Relaxed structures: amorphous Ge39P12Se27S22

A learned potential made each cell by melting and quenching, and DFT then relaxed it at 0 K.

A cell of the glass, with its volume free (39 Ge, 12 P, 22 S and 27 Se atoms), relaxed in r2SCAN+rVV10:
100
Lattice="13.6237 0 0 0 13.6237 0 0 0 13.6237" pbc="T T T"
S 11.286 1.057 0.017
Ge 4.048 11.875 0.182
Ge 4.137 5.433 0.253
S 6.323 5.899 0.602
S 11.333 9.353 1.122
Se 3.693 3.251 1.167
Ge 9.868 3.839 1.169
S 5.582 10.287 1.198
Ge 7.814 10.726 1.187
Se 3.107 7.334 1.313
Ge 13.463 2.888 1.542
Ge 0.564 7.439 1.51
Ge 13.074 10.673 1.483
Se 8.532 12.908 1.578
S 10.053 5.96 1.699
S 1.196 1.004 1.756
P 11.292 2.061 1.839
Se 7.924 2.74 2.037
S 1.219 9.616 2.21
Ge 6.618 4.634 2.458
S 0.83 4.417 2.811
S 12.252 12.208 2.899
Se 5.273 0.291 2.98
P 8.319 9.3 2.957
P 4.499 3.968 3.155
Ge 4.707 7.165 3.35
Ge 0.389 13.471 3.476
Ge 9.083 12.987 3.966
Ge 10.024 6.245 4.108
Se 12.538 7.292 4.078
Ge 6.491 10.251 4.066
S 7.301 5.911 4.155
Se 2.047 11.946 4.289
P 6.533 12.6 4.282
P 9.533 10.528 4.367
Ge 5.083 2.127 4.541
S 11.043 4.047 4.497
Ge 13.268 4.919 4.709
P 4.511 9.212 4.738
Se 13.26 1.433 5.078
Se 3.388 5.859 5.213
Se 3.08 1.951 5.81
Se 7.036 2.512 5.938
P 7.98 10.601 5.953
Ge 3.127 13.185 5.989
Ge 5.87 5.585 6.185
Se 5.429 12.499 6.289
Ge 12.777 7.614 6.444
P 5.513 8.131 6.351
Se 1.142 8.94 6.359
P 7.651 8.536 6.653
Ge 12.192 0.382 6.919
Ge 11.018 3.701 6.902
S 10.005 0.25 7.006
Se 9.262 5.46 7.132
Ge 2.486 7.136 7.082
S 12.684 11.804 7.179
Se 10.977 8.812 7.437
Ge 12.994 5.415 7.609
P 4.149 8.612 8.057
Ge 10.278 11.824 8.209
P 2.544 12.718 8.215
S 1.559 5.513 8.301
Ge 6.539 2.672 8.362
S 13.203 1.551 8.536
Se 4.801 4.236 8.705
Ge 10.278 6.889 8.707
Ge 7.266 8.766 8.994
Ge 0.386 12.221 9.042
Se 5.491 0.565 9.062
Ge 2.914 1.377 9.052
S 8.47 2.908 9.371
Se 7.305 11.146 9.358
Se 1.109 9.834 9.556
Ge 3.579 10.773 9.552
P 5.259 7.82 9.767
Se 12.069 5.986 9.867
Se 8.781 7.592 10.384
Se 10.629 13.068 10.431
Ge 12.901 0.485 10.614
Ge 5.763 5.369 10.72
S 11.559 9.757 11.154
Ge 5.092 0.926 11.42
Se 2.788 0.757 11.593
Ge 8.447 1.942 11.598
Ge 6.618 10.707 11.597
Se 3.429 5.506 11.664
Ge 0.127 9.912 11.749
Ge 11.752 2.619 11.945
Ge 5.092 8.742 12.24
Se 6.163 2.817 12.259
S 3.316 10.237 12.25
S 9.746 3.925 12.484
S 0.306 7.871 12.621
Ge 10.811 11.598 12.597
S 6.053 12.764 12.564
S 8.571 10.183 12.73
Ge 11.487 7.893 12.789
Se 0.001 3.791 12.984
Se 0.17 11.881 13.1

A cell of the glass, with its volume free (39 Ge, 12 P, 22 S and 27 Se atoms), relaxed in r2SCAN+rVV10:
100
Lattice="13.5692 0 0 0 13.5692 0 0 0 13.5692" pbc="T T T"
Se 2.428 2.347 0.079
S 0.319 5.539 0.309
Ge 8.946 6.508 0.333
S 7.609 8.485 0.371
Se 10.266 1.472 0.551
Ge 4.735 3.143 0.781
Se 2.897 12.022 1.16
S 7.701 12.866 1.237
S 12.659 12.137 1.404
Ge 7.949 1.807 1.477
Ge 11.922 4.972 1.639
Se 10.993 7.288 1.565
Ge 2.872 0.807 1.772
Se 1.559 8.958 1.82
P 9.433 11.894 2.042
S 8.391 5.136 2.311
S 4.819 1.488 2.482
Ge 11.096 0.039 2.746
P 0.272 2.676 2.902
Se 5.159 9.023 3.025
Ge 1.183 11.239 3
Se 3.276 5.647 3.107
P 6.782 5.725 3.434
S 1.356 0.928 3.465
S 8.967 1.849 3.535
Ge 1.722 7.417 3.538
Ge 1.445 4.418 3.996
S 13.51 6.124 4.026
Ge 8.467 11.414 4.404
S 12.462 2.672 4.471
Se 5.888 3.963 4.588
Ge 6.994 9.278 4.582
Se 3.218 11.977 4.628
Se 10.74 10.322 4.848
Ge 3.818 9.778 4.864
Ge 7.392 2.128 5.078
S 9.805 6.806 5.13
P 7.758 7.022 5.111
Se 6.099 0.152 5.429
S 2.105 8.458 5.467
S 10.955 0.35 6.039
S 1.927 3.735 6.072
Se 0.328 11.802 6.109
Ge 0.084 2.491 6.434
P 5.521 9.465 6.466
Ge 10.234 8.579 6.562
Ge 11.559 11.86 6.587
Ge 7.666 12.317 6.674
S 8.466 2.683 6.934
P 5.123 7.353 7.125
Se 3.361 0.549 7.211
P 7.23 6.727 7.231
Se 12.408 8.124 7.235
Ge 0.965 0.251 7.298
Ge 9.165 0.624 7.431
Se 12.175 3.919 7.675
Ge 8.167 8.85 8.098
Se 5.019 3.882 8.365
S 2.461 10.04 8.414
Ge 6.398 10.774 8.36
S 10.598 11.191 8.456
Se 1.558 6.378 8.688
Ge 3.56 2.112 9.045
Ge 11.961 9.427 9.327
P 5.143 7.738 9.36
Ge 0.559 10.806 9.526
Se 0.38 13.322 9.515
S 6.651 0.521 9.598
Se 10.204 0.789 9.601
Ge 11.131 3.014 9.606
Se 9.361 4.565 9.553
Ge 2.852 8.252 9.668
Se 1.407 2.786 9.822
Ge 5.109 5.454 10.168
Se 8.71 7.798 10.201
P 1.658 4.966 10.394
Ge 4.731 0.769 10.748
Se 3.812 12.133 11.017
Se 12.01 6.895 11.128
Ge 7.737 1.328 11.426
S 7.346 11.126 11.409
Ge 8.508 3.736 11.592
S 3.308 5.212 11.601
P 12.259 2.966 11.695
Ge 13.246 5.071 11.784
S 12 12.889 11.834
P 2.264 8.558 11.926
P 0.906 10.286 11.86
Se 6.646 5.239 12.012
Ge 8.483 9.288 12.063
Se 10.797 9.767 12.342
Ge 1.768 12.39 12.503
Ge 8.639 12.84 12.581
S 5.678 1.432 12.668
Se 4.412 8.818 12.653
Ge 5.269 11.151 12.954
Ge 10.556 3.78 13.187
Ge 13.296 0.373 13.39
Ge 12.755 7.958 13.352
Ge 10.803 11.87 13.495

A cell of the glass, with its volume free (39 Ge, 12 P, 22 S and 27 Se atoms), relaxed in r2SCAN+rVV10:
100
Lattice="13.6409 0 0 0 13.6409 0 0 0 13.6409" pbc="T T T"
Ge 4.981 2.279 0.002
S 12.618 12.742 0.183
Ge 4.145 12.294 0.584
Se 3.232 0.977 0.913
Se 13.29 5.94 0.906
S 9.941 7.925 1.046
Ge 8.961 5.926 1.203
Ge 6.842 8.341 1.371
S 7.099 0.137 1.517
P 6.873 2.192 1.561
S 6.766 5.968 1.575
Ge 9.41 2.661 1.697
S 4.592 8.574 2.045
Ge 12.617 13.628 2.202
Se 12.503 2.342 2.409
S 1.121 8.992 2.497
S 9.835 4.644 2.749
S 11.485 10.401 2.675
Ge 13.603 7.099 2.992
Ge 5.363 12.78 2.961
Se 0.969 12.722 3.166
Se 7.081 11.053 3.261
Ge 13.592 10.63 3.436
S 10.72 13.34 3.382
Se 3.698 3.581 3.532
P 10.567 1.813 3.626
Ge 5.899 2.686 3.723
Ge 5.353 9.57 3.922
P 1.319 5.663 4.224
Se 11.606 7.057 4.326
Ge 8.213 7.617 4.565
Ge 11.322 9.367 4.654
P 6.147 0.653 4.898
P 2.713 7.23 4.896
Se 3.644 10.936 4.879
Se 6.978 4.325 5.074
Se 8.285 0.787 5.541
S 1.222 1.628 5.598
S 9.307 9.717 5.579
S 13.128 10.267 5.618
Se 6.077 8.193 5.676
Ge 3.019 2.973 5.752
Ge 0.186 5.455 6.409
Se 9.201 6.352 6.506
Ge 4.72 1.383 6.648
Ge 13.362 2.935 6.645
Ge 8.171 2.938 6.673
P 3.526 6.295 6.715
Se 11.514 1.473 6.803
P 1.849 7.729 6.901
Ge 4.454 11.335 7.157
S 6.609 11.906 7.214
P 2.308 4.572 7.262
Se 3.161 13.352 7.364
Ge 9.652 8.427 7.508
Se 9.877 12.043 7.977
Ge 3.171 9.305 8.113
Se 6.294 2.232 8.283
Ge 5.749 4.834 8.367
S 11.644 8.786 8.355
Ge 10.152 2.756 8.462
S 11.27 4.854 8.624
Ge 0.007 12.049 8.579
Se 7.845 8.823 8.981
Ge 7.9 11.192 8.967
S 0.21 2.515 9.068
Ge 11.441 10.94 9.487
Se 1.284 9.961 9.582
S 7.591 5.355 9.688
S 4.259 7.923 9.754
Se 0.67 6.347 10.048
Se 4.029 4.188 10.244
Ge 2.126 1.571 10.295
S 4.343 11.79 10.347
P 8.886 0.742 10.392
Ge 2.917 6.28 10.597
Ge 0.028 4.081 10.696
P 11.346 4.355 10.668
S 0.727 13.165 10.683
Se 11.039 0.173 10.816
Ge 2.266 11.583 11.118
Ge 7.804 12.389 11.195
Ge 10.336 9.67 11.423
S 5.295 1.372 11.624
P 10.575 6.226 11.586
Ge 7.137 5.702 11.833
S 8.378 2.052 11.975
Ge 5.482 12.78 12.094
Ge 4.502 8.768 12.209
Se 1.222 2.9 12.317
Se 6.875 8.124 12.276
Ge 4.996 4.611 12.519
Se 12.521 9.326 12.55
P 9.202 4.988 12.749
Ge 10.372 2.695 12.983
Se 3.419 6.461 12.983
Se 9.186 11.447 12.954
Ge 10.597 13.617 13.223
Ge 11.717 7.299 13.401
Se 2.176 11.052 13.373

A cell of the glass, with its volume free (39 Ge, 12 P, 22 S and 27 Se atoms), relaxed in r2SCAN+rVV10:
100
Lattice="13.6341 0 0 0 13.6341 0 0 0 13.6341" pbc="T T T"
Se 3.972 8.841 0.159
Ge 12.486 6.548 0.375
Se 7.217 6.719 0.531
S 2.576 1.401 0.69
Ge 2.035 7.566 0.912
Se 11.479 8.964 1.083
Ge 6.089 4.739 1.426
Ge 2.313 5.051 1.424
S 0.061 12.754 1.408
Ge 6.686 0.154 1.505
Ge 10.393 12.381 1.581
Se 12.687 2.692 1.662
Ge 5.381 7.849 1.732
Se 5.669 11.701 1.895
S 8.77 0.363 2.173
P 7.496 3.304 2.619
P 9.726 8.637 2.591
S 1.449 8.926 2.585
P 5.707 1.936 2.704
Se 4.372 5.865 2.787
Ge 13.351 0.772 2.909
S 10.753 5.293 3.173
P 9.338 10.738 3.18
Ge 12.585 4.112 3.547
Se 1.052 5.372 3.613
Ge 13.506 7.629 3.58
Ge 6.969 10.757 3.622
S 6.109 8.659 3.657
S 11.396 0.012 3.791
S 2.653 2.44 4.213
Se 2.26 12.286 4.292
S 5.89 0.891 4.511
Ge 11.208 8.617 4.539
P 0.443 10.996 4.515
Ge 1.253 0.809 4.905
Ge 7.466 4.102 4.921
Ge 10.421 6.295 5.218
S 8.131 6.219 5.268
P 10.077 10.77 5.266
Ge 12.035 12.151 5.41
Ge 4.337 2.094 5.623
Se 12.611 3.217 5.718
S 6.626 11.256 5.718
Se 8.921 2.472 5.821
Se 5.286 4.26 5.947
S 0.674 7.785 5.875
P 1.212 9.723 6.203
Ge 8.584 12.482 6.334
Se 3.423 10.053 6.385
Ge 11.813 5.184 7.062
Se 11.619 0.133 7.181
Se 3.833 0.742 7.457
Ge 1.328 0.774 7.51
Ge 9.777 3.809 7.675
Ge 2.455 5.943 7.844
Se 11.942 10.053 8.038
Ge 3.691 8.304 8.097
P 0.6 9.91 8.291
S 1.169 3.25 8.446
S 5.975 8.45 8.373
Se 8.981 11.162 8.469
P 1.015 12.028 8.605
S 7.637 1.082 8.655
Se 7.627 4.5 8.713
Ge 12.353 12.282 8.87
Se 9.645 7.461 9.107
Se 10.873 2.413 9.478
S 0.849 6.765 9.461
Se 4.111 5.05 9.597
Ge 13.119 4.747 9.793
Ge 8 12.837 9.781
Se 5.698 12.164 9.894
Ge 5.687 9.822 10.114
Ge 2.549 3.382 10.164
Ge 7.042 2.602 10.318
Se 3.28 9.435 10.342
Ge 2.829 12.069 10.347
Ge 8.256 6.108 10.481
Ge 11.4 7.998 10.662
S 3.617 1.489 10.759
P 9.406 2.951 11.121
Ge 11.869 12.767 11.217
Ge 2.202 6.476 11.405
Se 13.396 0.937 11.694
Ge 6.102 6.988 11.677
S 6.972 9.166 11.76
Ge 9.494 13.186 11.755
Se 1.124 4.157 11.918
P 11.514 5.915 11.867
P 9.576 4.932 12.102
S 12.511 10.938 12.259
Ge 10.542 9.756 12.488
S 2.208 11.707 12.578
Se 6.051 0.298 12.835
S 0.516 7.835 12.831
Ge 4.235 1.809 12.904
Se 9.625 1.669 12.954
Se 5.005 4.091 13.019
S 8.963 11.489 13.157
Ge 1.219 13.528 13.302

A cell of the glass, with its volume free (39 Ge, 12 P, 22 S and 27 Se atoms), relaxed in r2SCAN+rVV10:
100
Lattice="13.7035 0 0 0 13.7035 0 0 0 13.7035" pbc="T T T"
Ge 2 0.089 0.038
Ge 7.039 1.186 0.027
Ge 11.601 0.641 0.281
S 4.154 0.695 0.263
Ge 0.307 3.439 0.314
Se 7.594 11.378 0.353
Ge 9.996 3.905 0.811
Ge 9.947 11.233 0.798
Se 2.104 7.833 1.154
S 13.524 10.649 1.366
S 10.526 9.188 1.621
Se 12.159 2.74 1.721
Se 2.059 4.049 1.762
Se 5.34 5.505 1.967
S 12.548 6.182 2.254
Se 10.303 13.07 2.313
Se 1.526 13.621 2.363
Ge 3.891 0.254 2.503
Ge 1.051 6.152 2.468
Se 8.63 3.123 2.707
Se 5.325 12.129 2.934
Ge 12.332 9.733 3.066
Ge 7.317 5.003 3.189
Se 4.67 2.34 3.297
Se 8.718 6.896 3.501
S 8.06 10.424 3.733
Se 5.012 8.463 3.864
Ge 11.27 11.685 4.189
Ge 12.218 7.331 4.3
Se 2.048 10.502 4.354
Ge 7.305 8.521 4.52
Ge 4.398 10.655 4.571
P 0.939 6.854 4.754
S 13.166 12.675 4.956
Se 7.36 0.409 5.225
Ge 5.891 2.263 5.325
Se 1.779 3.246 5.271
Se 6.588 4.536 5.393
Ge 9.135 11.413 5.602
S 2.905 0.076 5.822
S 10.607 1.082 5.862
Ge 1.911 8.713 5.921
Ge 1.703 5.271 6.376
Se 10.498 9.484 6.426
S 5.063 10.991 6.701
Ge 12.329 13.672 6.731
S 3.814 6.062 6.779
S 6.976 8.319 6.758
Ge 8.728 0.952 7.081
Ge 2.481 1.926 7.227
Se 0.067 8.981 7.439
P 4.971 2.359 7.471
Ge 3.923 12.759 7.469
P 3.419 7.912 7.667
Se 9.387 5.999 7.807
Ge 8.984 8.318 7.752
Se 0.027 1.393 7.916
S 8.534 2.84 8.229
P 5.615 0.457 8.369
Ge 6.433 4.028 8.445
S 12.514 4.671 8.352
S 8.701 12.814 8.384
Se 12.321 11.896 8.466
Ge 0.859 5.41 8.723
Ge 1.443 7.77 9.033
S 2.453 11.98 9.059
Ge 11.011 5.842 9.532
S 2.241 3.775 9.589
Ge 10.513 12.982 9.638
Ge 0.405 13.406 9.749
Se 6.548 6.87 10.012
Ge 4.143 6.961 10.028
Se 11.821 8.016 10.158
Ge 9.629 9.021 10.194
S 6.694 10.493 10.239
Se 11.287 1.301 10.407
P 5.169 0.66 10.546
Ge 5.403 3.078 10.678
Ge 9.125 2.549 10.944
P 3.668 9.143 11.096
P 9.945 11.272 11.132
Ge 3.715 11.827 11.176
P 1.544 8.571 11.343
P 7.221 0.409 11.365
P 3.225 3.724 11.526
Se 10.336 4.78 11.494
Ge 6.674 8.638 11.543
Ge 7.686 11.87 11.73
P 3.896 5.711 12.126
Se 8.84 8.263 12.383
Se 13.586 5.293 12.53
S 1.736 11.969 12.509
S 0.718 1.645 12.686
S 6.545 3.354 12.668
P 11.404 11.448 12.692
Ge 1.852 6.666 12.794
S 4.84 8.926 12.884
S 9.507 1.771 13.414
Ge 6.141 5.711 13.367
Ge 12.384 9.248 13.578

A cell of the glass, with its volume free (39 Ge, 12 P, 22 S and 27 Se atoms), relaxed in r2SCAN+rVV10:
100
Lattice="13.7733 0 0 0 13.7733 0 0 0 13.7733" pbc="T T T"
Ge 5.082 0.435 0.054
Ge 2.47 11.318 0.143
Se 3.654 7.726 0.224
Se 8.829 7.232 0.281
P 13.696 13.499 0.251
P 5.209 2.825 0.382
Ge 10.107 5.245 0.442
S 11.731 12.901 0.527
Ge 10.305 9.087 0.605
S 4.733 11.06 0.866
S 8.541 0.189 1.081
P 0.102 9.032 1.119
P 8.522 3.748 1.241
Ge 10.143 1.863 1.356
Ge 0.336 5.063 1.415
Ge 3.146 5.66 1.534
Ge 4.46 9.113 1.938
Se 11.578 4.723 2.158
P 13.54 7.251 2.324
P 0.541 0.186 2.371
Ge 4.353 0.133 2.481
S 5.246 5.454 2.655
S 6.534 8.758 2.67
Se 2.338 12.551 2.656
Ge 5.359 3.274 2.75
Se 10.465 9.837 2.846
Ge 12.833 10.262 2.956
S 3.591 2.084 3.408
P 12.933 12.737 3.55
Ge 11.038 0.628 3.688
S 3.15 9.273 3.736
P 0.414 4.587 3.779
Ge 1.308 7.864 3.894
Se 5.957 12.81 3.874
S 7.156 2.695 3.959
Ge 0.626 2.246 4.507
Ge 6.215 7.699 4.643
P 2.024 5.717 4.68
Se 8.294 6.442 4.695
S 12.059 2.196 4.938
S 13.744 9.421 4.88
Ge 6.574 0.918 5.185
Se 10.02 12.692 5.323
S 0.083 12.882 5.37
Ge 4.072 6.83 5.956
Se 7.315 9.576 6.174
Se 11.042 8.056 6.433
Ge 12.137 11.591 6.445
Ge 8.593 0.385 6.536
Ge 8.745 7.643 6.656
Se 5.251 4.865 6.831
Se 5.016 1.398 6.923
Se 1.535 2.77 6.934
Ge 1.319 5.208 6.931
S 12.874 5.271 7.018
S 4.396 11.48 7.41
Se 9.366 2.374 7.644
Ge 12.921 3.087 7.866
Ge 5.787 9.854 8.053
Se 7.831 12.567 8.084
Ge 5.554 13.237 8.131
S 4.223 8.268 8.154
Se 12.047 13.115 8.363
Se 0.101 9.634 8.458
Ge 11.662 8.759 8.643
Ge 10.22 5.463 8.755
Se 8.078 6.823 8.752
Ge 4.706 4.955 9.136
Ge 2.18 5.103 9.318
Se 10.072 10.318 9.321
S 1.609 13.086 9.276
Ge 13.547 11.779 9.568
Ge 9.611 2.017 10.008
S 6.029 3.446 10.131
S 6.701 10.223 10.091
Se 0.363 3.82 10.248
S 11.446 7.025 10.151
Ge 4.593 7.262 10.222
S 5.009 13.688 10.259
S 11.676 1.497 10.639
Ge 3.192 12.522 10.713
P 9.397 4.265 10.798
Se 2.271 6.93 10.832
Se 8.131 0.342 10.865
Ge 8.78 8.856 10.869
Se 3.095 10.238 11.252
Ge 7.069 4.932 11.564
Ge 13.139 5.751 11.57
S 13.217 11.385 11.684
Ge 5.377 9.193 11.852
Ge 11.076 12.36 11.966
P 11.081 4.447 12.216
Ge 11.37 2.134 12.842
Se 9.25 10.624 12.898
Se 2.87 13.733 12.869
Ge 7.533 0.917 13.078
Se 3.601 4.053 13.344
Se 13.698 1.987 13.405
P 7.259 3.244 13.364
S 12.346 8.763 13.481
